Relaxed structures from a DFT study of the reaction Hf* + 2 AlCl3(g) → [2 Al in Hf's place, with 2 Cl adsorbed]* + HfCl4(g) at a top Hf atom (originally bonded to 5 O) on bare amorphous HfO2

They can include metastable forms and reference structures, such as a clean host or a free molecule. Learned potentials proposed many of the starting structures, and made any amorphous part.

A slab (H6Hf28O59), relaxed in r2SCAN+rVV10 with the first 49 atoms held:
93
Lattice="11.0452 0 0 -0.3012 10.8186 0 0 0 30" pbc="T T F"
H 3.936 6.808 6
O 4.147 7.473 6.655
H 0.503 1.544 7.021
H 2.618 3.776 7.005
O 1.034 0.885 7.479
O 1.971 3.436 7.627
H 6.892 8.544 7.691
O 1.544 9.102 7.87
O 9.528 8.735 8.066
Hf 3.057 7.979 8.209
H 4.377 10.627 8.22
O 2.018 6.307 8.3
O 4.565 9.685 8.312
O 6.901 8.257 8.61
Hf -0.088 9.996 8.559
O 10.165 4.413 8.75
Hf 2.333 1.742 8.914
O 4.261 1.958 8.916
Hf 1.026 4.792 8.981
H 6.879 6.044 8.958
O 9.872 0.572 9.287
O 6.962 5.309 9.578
O 7.571 2.533 9.751
Hf 8.725 8.243 9.782
O 1.72 0.124 9.932
Hf 5.617 9.168 10.042
O 1.548 3.061 10.13
Hf 8.717 4.309 10.109
O 3.958 7.954 10.117
Hf 5.618 2.347 10.356
O 9.403 6.454 10.389
O 10.53 9.066 10.431
O 5.564 0.263 10.567
Hf 8.797 1.012 10.78
O 7.66 9.826 10.836
O 0.983 5.385 10.872
O 5.046 4.194 10.951
O 6.887 7.56 10.973
O 9.74 2.813 11.216
Hf 6.206 5.764 11.69
O 1.466 8.172 11.661
Hf 0.733 10.249 11.7
Hf -0.152 6.857 11.828
Hf 0.517 3.438 11.92
O 7.726 4.499 11.956
O 4.279 2.079 12.061
O 6.846 1.814 12.203
Hf 3.387 7.977 12.179
O 5.192 9.052 12.168
O 9.956 0.18 12.289
O 4.141 6.128 12.336
O 0.998 1.497 12.383
O 2.831 10.187 12.49
Hf 5.105 0.28 12.63
O 10.293 5.05 12.594
Hf 3.98 3.96 12.727
Hf 7.379 8.724 12.753
O 9.425 8.085 12.855
O 2.004 4.173 13.183
O 6.751 6.898 13.415
O 5.725 4.438 13.636
O 6.656 10.437 13.587
Hf 7.403 3.09 13.654
O 0.485 9.911 13.782
O 0.496 6.808 13.896
Hf 10.748 1.032 14.032
O -0.079 3.122 14.178
O 3.054 8.139 14.265
O 8.749 1.655 14.408
O 4.43 0.326 14.508
O 3.765 2.969 14.557
Hf 10.317 5.108 14.578
O 8.347 4.689 14.701
Hf 10.236 8.568 14.809
O 7.924 8.665 14.943
Hf 2.338 10.183 14.909
O 1.538 1.279 15.126
Hf 1.894 3.319 15.05
O 6.268 2.476 15.2
Hf 7.537 6.521 15.204
Hf 1.965 6.803 15.289
Hf 7.639 10.775 15.277
O 9.676 10.442 15.451
O 3.356 5.312 15.561
O 9.549 6.765 15.612
Hf 5.044 4.179 15.799
O 0.854 4.963 15.828
O 0.991 8.444 15.934
Hf 4.919 1.069 16.335
O 6.239 5.717 16.356
O 6.633 0.134 16.695
O 3.105 10.614 16.669
O 4.482 2.853 17.143

A slab (Al2Cl2H6Hf27O59), relaxed in r2SCAN+rVV10 with the first 49 atoms held:
96
Lattice="11.0452 0 0 -0.3012 10.8186 0 0 0 30" pbc="T T F"
H 3.936 6.808 6
O 4.147 7.473 6.655
H 0.503 1.544 7.021
H 2.618 3.776 7.005
O 1.034 0.885 7.479
O 1.971 3.436 7.627
H 6.892 8.544 7.691
O 1.544 9.102 7.87
O 9.528 8.735 8.066
Hf 3.057 7.979 8.209
H 4.377 10.627 8.22
O 2.018 6.307 8.3
O 4.565 9.685 8.312
O 6.901 8.257 8.61
Hf -0.088 9.996 8.559
O 10.165 4.413 8.75
Hf 2.333 1.742 8.914
O 4.261 1.958 8.916
Hf 1.026 4.792 8.981
H 6.879 6.044 8.958
O 9.872 0.572 9.287
O 6.962 5.309 9.578
O 7.571 2.533 9.751
Hf 8.725 8.243 9.782
O 1.72 0.124 9.932
Hf 5.617 9.168 10.042
O 1.548 3.061 10.13
Hf 8.717 4.309 10.109
O 3.958 7.954 10.117
Hf 5.618 2.347 10.356
O 9.403 6.454 10.389
O 10.53 9.066 10.431
O 5.564 0.263 10.567
Hf 8.797 1.012 10.78
O 7.66 9.826 10.836
O 0.983 5.385 10.872
O 5.046 4.194 10.951
O 6.887 7.56 10.973
O 9.74 2.813 11.216
Hf 6.206 5.764 11.69
O 1.466 8.172 11.661
Hf 0.733 10.249 11.7
Hf -0.152 6.857 11.828
Hf 0.517 3.438 11.92
O 7.726 4.499 11.956
O 4.279 2.079 12.061
O 6.846 1.814 12.203
Hf 3.387 7.977 12.179
O 5.192 9.052 12.168
O 10.017 0.183 12.252
O 4.16 6.122 12.298
O 1.034 1.521 12.457
O 10.258 5.055 12.559
O 2.837 10.128 12.581
Hf 5.2 0.31 12.655
Hf 3.96 3.954 12.736
Hf 7.393 8.709 12.755
O 9.43 8.12 12.876
O 2.004 4.185 13.149
O 6.772 6.873 13.399
O 6.741 10.48 13.515
Hf 7.435 3.129 13.63
O 5.7 4.437 13.649
O 0.485 6.85 13.839
O 0.576 9.982 13.811
Hf 10.724 1.085 14.037
O 10.948 3.211 14.195
O 3.063 7.953 14.243
O 8.754 1.673 14.391
O 4.536 0.058 14.541
Hf 10.289 5.195 14.54
O 3.687 2.908 14.661
O 8.312 4.731 14.721
Hf 2.438 9.833 14.721
Hf 10.354 8.527 14.815
O 6.229 2.417 15.048
O 7.777 8.675 14.96
Hf 1.83 3.518 15.138
Al 1.921 6.721 15.123
Hf 7.504 6.588 15.222
Hf 7.631 10.763 15.263
O 1.236 1.423 15.415
O 3.241 5.354 15.385
O 9.66 10.4 15.351
O 9.52 6.831 15.611
Hf 4.975 4.315 15.741
O 0.858 5.232 15.731
O 1.142 8.338 15.772
Hf 4.977 1.236 16.199
O 6.139 5.827 16.33
O 3.162 0.118 16.608
O 6.593 0.198 16.655
Al 1.677 0.93 17.058
O 4.774 2.969 17.145
Cl 1.82 3.02 17.765
Cl 0.036 10.7 18.286

A slab (Al2Cl2H6Hf27O59), relaxed in r2SCAN+rVV10 with the first 49 atoms held:
96
Lattice="11.0452 0 0 -0.3012 10.8186 0 0 0 30" pbc="T T F"
H 3.936 6.808 6
O 4.147 7.473 6.655
H 0.503 1.544 7.021
H 2.618 3.776 7.005
O 1.034 0.885 7.479
O 1.971 3.436 7.627
H 6.892 8.544 7.691
O 1.544 9.102 7.87
O 9.528 8.735 8.066
Hf 3.057 7.979 8.209
H 4.377 10.627 8.22
O 2.018 6.307 8.3
O 4.565 9.685 8.312
O 6.901 8.257 8.61
Hf -0.088 9.996 8.559
O 10.165 4.413 8.75
Hf 2.333 1.742 8.914
O 4.261 1.958 8.916
Hf 1.026 4.792 8.981
H 6.879 6.044 8.958
O 9.872 0.572 9.287
O 6.962 5.309 9.578
O 7.571 2.533 9.751
Hf 8.725 8.243 9.782
O 1.72 0.124 9.932
Hf 5.617 9.168 10.042
O 1.548 3.061 10.13
Hf 8.717 4.309 10.109
O 3.958 7.954 10.117
Hf 5.618 2.347 10.356
O 9.403 6.454 10.389
O 10.53 9.066 10.431
O 5.564 0.263 10.567
Hf 8.797 1.012 10.78
O 7.66 9.826 10.836
O 0.983 5.385 10.872
O 5.046 4.194 10.951
O 6.887 7.56 10.973
O 9.74 2.813 11.216
Hf 6.206 5.764 11.69
O 1.466 8.172 11.661
Hf 0.733 10.249 11.7
Hf -0.152 6.857 11.828
Hf 0.517 3.438 11.92
O 7.726 4.499 11.956
O 4.279 2.079 12.061
O 6.846 1.814 12.203
Hf 3.387 7.977 12.179
O 5.192 9.052 12.168
O 9.908 0.163 12.291
O 0.983 1.455 12.344
O 4.159 6.143 12.329
O 2.815 10.203 12.524
Hf 5.193 0.309 12.63
O 10.432 5.149 12.748
Hf 3.998 3.955 12.757
Hf 7.427 8.709 12.762
O 9.495 8.036 12.922
O 2.033 4.076 13.12
O 6.793 6.893 13.408
O 5.762 4.443 13.64
O 6.692 10.423 13.581
Hf 7.454 3.134 13.67
O 0.45 9.868 13.704
Hf 10.708 1.02 13.999
O 10.957 3.076 14.067
O 0.709 6.821 14.328
O 3.038 8.166 14.261
O 8.716 1.639 14.417
O 4.467 0.3 14.498
O 3.81 2.873 14.575
O 8.443 4.701 14.711
Hf 2.316 10.183 14.658
Hf 10.479 5.157 14.784
Hf 10.304 8.564 14.898
O 7.947 8.654 14.948
Hf 1.868 3.205 14.981
O 1.533 1.189 15.067
Al 2.363 6.765 15.117
O 6.283 2.54 15.23
O 3.317 5.281 15.165
Hf 7.589 6.497 15.199
Hf 7.645 10.753 15.29
O 9.669 10.453 15.438
Hf 4.998 4.234 15.749
O 9.574 6.795 15.736
O 0.809 4.514 16.027
O 0.969 9.071 16.016
Hf 4.933 1.174 16.253
O 6.215 5.745 16.302
O 6.599 0.204 16.669
O 3.107 10.497 16.67
O 4.451 2.907 17.115
Cl 2.792 7.252 17.359
Al 1.983 9.371 17.42
Cl 1.191 9.795 19.302

A slab (Al2Cl2H6Hf27O59), relaxed in r2SCAN+rVV10 with the first 49 atoms held:
96
Lattice="11.0452 0 0 -0.3012 10.8186 0 0 0 30" pbc="T T F"
H 3.936 6.808 6
O 4.147 7.473 6.655
H 0.503 1.544 7.021
H 2.618 3.776 7.005
O 1.034 0.885 7.479
O 1.971 3.436 7.627
H 6.892 8.544 7.691
O 1.544 9.102 7.87
O 9.528 8.735 8.066
Hf 3.057 7.979 8.209
H 4.377 10.627 8.22
O 2.018 6.307 8.3
O 4.565 9.685 8.312
O 6.901 8.257 8.61
Hf -0.088 9.996 8.559
O 10.165 4.413 8.75
Hf 2.333 1.742 8.914
O 4.261 1.958 8.916
Hf 1.026 4.792 8.981
H 6.879 6.044 8.958
O 9.872 0.572 9.287
O 6.962 5.309 9.578
O 7.571 2.533 9.751
Hf 8.725 8.243 9.782
O 1.72 0.124 9.932
Hf 5.617 9.168 10.042
O 1.548 3.061 10.13
Hf 8.717 4.309 10.109
O 3.958 7.954 10.117
Hf 5.618 2.347 10.356
O 9.403 6.454 10.389
O 10.53 9.066 10.431
O 5.564 0.263 10.567
Hf 8.797 1.012 10.78
O 7.66 9.826 10.836
O 0.983 5.385 10.872
O 5.046 4.194 10.951
O 6.887 7.56 10.973
O 9.74 2.813 11.216
Hf 6.206 5.764 11.69
O 1.466 8.172 11.661
Hf 0.733 10.249 11.7
Hf -0.152 6.857 11.828
Hf 0.517 3.438 11.92
O 7.726 4.499 11.956
O 4.279 2.079 12.061
O 6.846 1.814 12.203
Hf 3.387 7.977 12.179
O 5.192 9.052 12.168
O 9.928 0.193 12.295
O 4.176 6.141 12.306
O 0.981 1.486 12.374
O 2.81 10.178 12.532
Hf 5.185 0.317 12.63
O 10.362 5.084 12.67
Hf 4.002 3.977 12.757
Hf 7.406 8.71 12.757
O 9.438 8.062 12.869
O 2.027 4.07 13.12
O 6.777 6.889 13.419
Hf 7.464 3.124 13.648
O 5.785 4.415 13.631
O 6.694 10.441 13.574
O 0.441 9.891 13.707
Hf 10.744 1.043 14.035
O 0.573 6.868 14.059
O -0.052 3.123 14.228
O 2.914 8.04 14.252
O 8.74 1.662 14.416
O 4.462 0.208 14.502
O 3.826 2.805 14.51
O 8.43 4.706 14.696
Hf 10.454 5.179 14.664
Hf 2.304 10.088 14.66
Hf 10.26 8.568 14.847
O 7.94 8.662 14.949
Hf 1.962 3.255 15.003
O 3.453 5.223 15.004
O 1.572 1.21 15.084
Al 2.204 6.53 15.076
O 6.286 2.488 15.218
Hf 7.577 6.499 15.205
Hf 7.637 10.78 15.281
O 9.66 10.464 15.43
Hf 5.056 4.182 15.712
O 9.577 6.788 15.693
O 1.092 4.983 15.762
O 0.923 8.986 15.999
Hf 4.882 1.107 16.236
O 6.241 5.692 16.32
O 6.573 0.185 16.661
O 3.078 10.406 16.666
O 4.339 2.867 17.036
Cl 2.817 7.161 17.304
Al 1.966 9.243 17.396
Cl 1.173 9.653 19.284

A slab (Al2Cl2H6Hf27O59), relaxed in r2SCAN+rVV10 with the first 49 atoms held:
96
Lattice="11.0452 0 0 -0.3012 10.8186 0 0 0 30" pbc="T T F"
H 3.936 6.808 6
O 4.147 7.473 6.655
H 0.503 1.544 7.021
H 2.618 3.776 7.005
O 1.034 0.885 7.479
O 1.971 3.436 7.627
H 6.892 8.544 7.691
O 1.544 9.102 7.87
O 9.528 8.735 8.066
Hf 3.057 7.979 8.209
H 4.377 10.627 8.22
O 2.018 6.307 8.3
O 4.565 9.685 8.312
O 6.901 8.257 8.61
Hf -0.088 9.996 8.559
O 10.165 4.413 8.75
Hf 2.333 1.742 8.914
O 4.261 1.958 8.916
Hf 1.026 4.792 8.981
H 6.879 6.044 8.958
O 9.872 0.572 9.287
O 6.962 5.309 9.578
O 7.571 2.533 9.751
Hf 8.725 8.243 9.782
O 1.72 0.124 9.932
Hf 5.617 9.168 10.042
O 1.548 3.061 10.13
Hf 8.717 4.309 10.109
O 3.958 7.954 10.117
Hf 5.618 2.347 10.356
O 9.403 6.454 10.389
O 10.53 9.066 10.431
O 5.564 0.263 10.567
Hf 8.797 1.012 10.78
O 7.66 9.826 10.836
O 0.983 5.385 10.872
O 5.046 4.194 10.951
O 6.887 7.56 10.973
O 9.74 2.813 11.216
Hf 6.206 5.764 11.69
O 1.466 8.172 11.661
Hf 0.733 10.249 11.7
Hf -0.152 6.857 11.828
Hf 0.517 3.438 11.92
O 7.726 4.499 11.956
O 4.279 2.079 12.061
O 6.846 1.814 12.203
Hf 3.387 7.977 12.179
O 5.192 9.052 12.168
O 9.969 0.19 12.258
O 4.177 6.136 12.296
O 1.033 1.498 12.462
O 2.833 10.13 12.543
Hf 5.2 0.316 12.635
O 10.366 5.124 12.681
Hf 4.001 3.966 12.773
Hf 7.417 8.707 12.755
O 9.465 8.093 12.882
O 2.03 4.057 13.097
O 6.79 6.883 13.415
O 6.732 10.454 13.525
Hf 7.463 3.151 13.638
O 5.767 4.421 13.626
O 0.52 9.948 13.725
Hf 10.678 1.076 14.024
O 10.953 3.154 14.128
O 0.591 6.907 14.149
O 2.971 7.947 14.259
O 8.71 1.67 14.392
O 4.556 0.023 14.511
O 3.762 2.67 14.593
O 8.417 4.741 14.702
Hf 10.428 5.22 14.676
Hf 2.452 9.83 14.662
O 3.406 5.119 14.934
Hf 10.287 8.61 14.873
Hf 1.889 3.269 14.994
O 7.902 8.676 14.952
O 6.281 2.545 15.187
Al 2.209 6.46 15.197
Hf 7.569 6.543 15.222
Hf 7.582 10.781 15.278
O 9.608 10.486 15.403
O 1.16 1.366 15.522
Hf 5.055 4.231 15.734
O 9.569 6.833 15.706
O 1.043 4.919 15.773
O 0.845 9.33 16.029
Hf 4.839 1.221 16.17
O 6.218 5.742 16.319
O 3.156 0.062 16.553
O 6.507 0.222 16.619
Al 1.404 0.104 16.832
O 4.44 2.958 17.093
Cl 2.652 7.141 17.186
Cl 0.458 0.584 18.627

A slab (Al2Cl2H6Hf27O59), relaxed in r2SCAN+rVV10 with the first 49 atoms held:
96
Lattice="11.0452 0 0 -0.3012 10.8186 0 0 0 30" pbc="T T F"
H 3.936 6.808 6
O 4.147 7.473 6.655
H 0.503 1.544 7.021
H 2.618 3.776 7.005
O 1.034 0.885 7.479
O 1.971 3.436 7.627
H 6.892 8.544 7.691
O 1.544 9.102 7.87
O 9.528 8.735 8.066
Hf 3.057 7.979 8.209
H 4.377 10.627 8.22
O 2.018 6.307 8.3
O 4.565 9.685 8.312
O 6.901 8.257 8.61
Hf -0.088 9.996 8.559
O 10.165 4.413 8.75
Hf 2.333 1.742 8.914
O 4.261 1.958 8.916
Hf 1.026 4.792 8.981
H 6.879 6.044 8.958
O 9.872 0.572 9.287
O 6.962 5.309 9.578
O 7.571 2.533 9.751
Hf 8.725 8.243 9.782
O 1.72 0.124 9.932
Hf 5.617 9.168 10.042
O 1.548 3.061 10.13
Hf 8.717 4.309 10.109
O 3.958 7.954 10.117
Hf 5.618 2.347 10.356
O 9.403 6.454 10.389
O 10.53 9.066 10.431
O 5.564 0.263 10.567
Hf 8.797 1.012 10.78
O 7.66 9.826 10.836
O 0.983 5.385 10.872
O 5.046 4.194 10.951
O 6.887 7.56 10.973
O 9.74 2.813 11.216
Hf 6.206 5.764 11.69
O 1.466 8.172 11.661
Hf 0.733 10.249 11.7
Hf -0.152 6.857 11.828
Hf 0.517 3.438 11.92
O 7.726 4.499 11.956
O 4.279 2.079 12.061
O 6.846 1.814 12.203
Hf 3.387 7.977 12.179
O 5.192 9.052 12.168
O 4.166 6.179 12.246
O 10.105 0.336 12.287
O 1.312 1.523 12.412
O 2.746 10.364 12.53
Hf 5.459 0.277 12.629
Hf 3.842 4.131 12.638
O 10.252 5.016 12.581
O 9.44 8.089 12.727
Hf 7.439 8.643 12.775
O 1.911 4.324 13.04
Al 2.924 1.308 13.313
O 6.776 6.876 13.502
O 5.646 4.443 13.56
Hf 7.416 3.136 13.749
O 0.45 9.835 13.742
O 6.752 10.393 13.665
O 0.456 6.819 13.83
Hf 10.794 0.991 14.155
O 3.483 2.837 14.208
O 0.029 3.071 14.224
O 3.014 7.985 14.198
O 4.371 0.415 14.329
O 8.7 1.584 14.495
Hf 10.335 5.074 14.563
O 1.817 1.022 14.827
O 8.341 4.65 14.759
Hf 10.279 8.468 14.755
O 8.116 8.679 14.751
Al 1.909 6.682 15.023
Hf 2.262 9.778 15.041
O 3.275 5.328 15.114
O 6.106 2.593 15.171
Hf 1.933 3.427 15.43
Hf 7.526 6.632 15.415
Hf 7.71 10.654 15.435
O 9.787 10.411 15.514
Hf 4.94 4.285 15.576
O 9.555 6.714 15.573
O 0.954 5.201 15.726
O 1.089 8.266 15.807
Hf 4.755 1.121 16.194
O 6.172 5.552 16.324
O 6.529 0.375 16.577
O 3.227 10.443 16.602
O 3.815 2.94 16.671
Cl 0.561 2.455 17.182
Cl 7.217 8.281 17.299

A slab (Al2Cl2H6Hf27O59), relaxed in r2SCAN+rVV10 with the first 49 atoms held:
96
Lattice="11.0452 0 0 -0.3012 10.8186 0 0 0 30" pbc="T T F"
H 3.936 6.808 6
O 4.147 7.473 6.655
H 0.503 1.544 7.021
H 2.618 3.776 7.005
O 1.034 0.885 7.479
O 1.971 3.436 7.627
H 6.892 8.544 7.691
O 1.544 9.102 7.87
O 9.528 8.735 8.066
Hf 3.057 7.979 8.209
H 4.377 10.627 8.22
O 2.018 6.307 8.3
O 4.565 9.685 8.312
O 6.901 8.257 8.61
Hf -0.088 9.996 8.559
O 10.165 4.413 8.75
Hf 2.333 1.742 8.914
O 4.261 1.958 8.916
Hf 1.026 4.792 8.981
H 6.879 6.044 8.958
O 9.872 0.572 9.287
O 6.962 5.309 9.578
O 7.571 2.533 9.751
Hf 8.725 8.243 9.782
O 1.72 0.124 9.932
Hf 5.617 9.168 10.042
O 1.548 3.061 10.13
Hf 8.717 4.309 10.109
O 3.958 7.954 10.117
Hf 5.618 2.347 10.356
O 9.403 6.454 10.389
O 10.53 9.066 10.431
O 5.564 0.263 10.567
Hf 8.797 1.012 10.78
O 7.66 9.826 10.836
O 0.983 5.385 10.872
O 5.046 4.194 10.951
O 6.887 7.56 10.973
O 9.74 2.813 11.216
Hf 6.206 5.764 11.69
O 1.466 8.172 11.661
Hf 0.733 10.249 11.7
Hf -0.152 6.857 11.828
Hf 0.517 3.438 11.92
O 7.726 4.499 11.956
O 4.279 2.079 12.061
O 6.846 1.814 12.203
Hf 3.387 7.977 12.179
O 5.192 9.052 12.168
O 9.964 0.189 12.279
O 4.155 6.118 12.29
O 0.991 1.511 12.443
Hf 5.173 0.285 12.623
O 10.306 5.015 12.616
O 2.822 10.178 12.572
Hf 3.952 3.951 12.73
Hf 7.401 8.721 12.735
O 9.401 8.073 12.849
O 2.032 4.104 13.128
O 6.768 6.896 13.395
O 6.71 10.47 13.536
Hf 7.453 3.143 13.647
O 5.712 4.487 13.635
O 0.498 9.856 13.698
O 0.483 6.859 13.837
Hf 10.758 1.066 14.05
O 3.033 8.018 14.216
O 8.741 1.684 14.391
O -0.001 3.168 14.446
O 4.514 0.135 14.525
Hf 10.368 5.174 14.599
O 8.356 4.75 14.691
Hf 2.327 9.973 14.749
O 3.799 2.922 14.824
Hf 10.335 8.539 14.8
O 7.867 8.684 14.932
Al 1.93 6.833 15.097
O 1.413 0.905 15.224
O 6.288 2.658 15.233
Hf 7.587 6.618 15.182
Hf 7.664 10.765 15.242
Hf 1.927 3.628 15.334
O 3.325 5.42 15.31
O 9.678 10.415 15.367
Hf 5.067 4.477 15.647
O 9.57 6.816 15.636
O 0.952 5.374 15.784
O 1.132 8.431 15.766
Hf 4.941 1.255 16.108
O 6.183 5.953 16.306
O 6.55 0.236 16.548
O 3.295 0.181 16.712
Al 1.77 1.056 16.993
O 1.903 2.775 17.049
Cl 4.884 3.214 17.827
Cl 0.401 0.152 18.317

A slab (Al2Cl2H6Hf27O59), relaxed in r2SCAN+rVV10 with the first 49 atoms held:
96
Lattice="11.0452 0 0 -0.3012 10.8186 0 0 0 30" pbc="T T F"
H 3.936 6.808 6
O 4.147 7.473 6.655
H 0.503 1.544 7.021
H 2.618 3.776 7.005
O 1.034 0.885 7.479
O 1.971 3.436 7.627
H 6.892 8.544 7.691
O 1.544 9.102 7.87
O 9.528 8.735 8.066
Hf 3.057 7.979 8.209
H 4.377 10.627 8.22
O 2.018 6.307 8.3
O 4.565 9.685 8.312
O 6.901 8.257 8.61
Hf -0.088 9.996 8.559
O 10.165 4.413 8.75
Hf 2.333 1.742 8.914
O 4.261 1.958 8.916
Hf 1.026 4.792 8.981
H 6.879 6.044 8.958
O 9.872 0.572 9.287
O 6.962 5.309 9.578
O 7.571 2.533 9.751
Hf 8.725 8.243 9.782
O 1.72 0.124 9.932
Hf 5.617 9.168 10.042
O 1.548 3.061 10.13
Hf 8.717 4.309 10.109
O 3.958 7.954 10.117
Hf 5.618 2.347 10.356
O 9.403 6.454 10.389
O 10.53 9.066 10.431
O 5.564 0.263 10.567
Hf 8.797 1.012 10.78
O 7.66 9.826 10.836
O 0.983 5.385 10.872
O 5.046 4.194 10.951
O 6.887 7.56 10.973
O 9.74 2.813 11.216
Hf 6.206 5.764 11.69
O 1.466 8.172 11.661
Hf 0.733 10.249 11.7
Hf -0.152 6.857 11.828
Hf 0.517 3.438 11.92
O 7.726 4.499 11.956
O 4.279 2.079 12.061
O 6.846 1.814 12.203
Hf 3.387 7.977 12.179
O 5.192 9.052 12.168
O 9.99 0.172 12.27
O 4.157 6.146 12.317
O 1.011 1.498 12.433
Hf 5.195 0.332 12.642
O 10.304 5.042 12.621
O 2.83 10.201 12.579
Hf 7.335 8.727 12.731
Hf 3.96 3.948 12.765
O 9.364 8.08 12.785
O 2.018 4.172 13.087
O 6.732 6.903 13.403
O 6.705 10.479 13.543
Hf 7.46 3.138 13.616
O 5.747 4.457 13.631
O 0.506 9.804 13.75
O 0.453 6.913 13.894
Hf 10.766 1.056 14.038
O 2.915 8.044 14.254
O 8.783 1.691 14.366
O -0.006 3.153 14.365
O 4.543 0.174 14.535
Hf 10.355 5.168 14.602
O 3.771 2.914 14.66
O 8.353 4.72 14.718
Hf 10.111 8.54 14.667
Hf 2.425 10.1 14.704
O 7.902 8.683 14.881
Al 2.028 6.626 15.021
O 6.302 2.468 15.088
Hf 7.953 0.011 15.247
O 1.446 0.958 15.204
Hf 7.523 6.541 15.188
Hf 1.932 3.54 15.281
O 3.335 5.347 15.289
O 9.656 10.423 15.362
O 9.516 6.814 15.608
Hf 5.065 4.291 15.737
O 0.95 5.294 15.738
Hf 5.018 1.27 16.264
O 6.183 5.84 16.339
Cl 1.11 8.379 16.442
O 3.3 0.168 16.694
O 6.64 0.203 16.656
Al 1.804 1.079 17.002
O 1.93 2.791 17.04
O 4.863 3.008 17.184
Cl 0.381 0.26 18.324
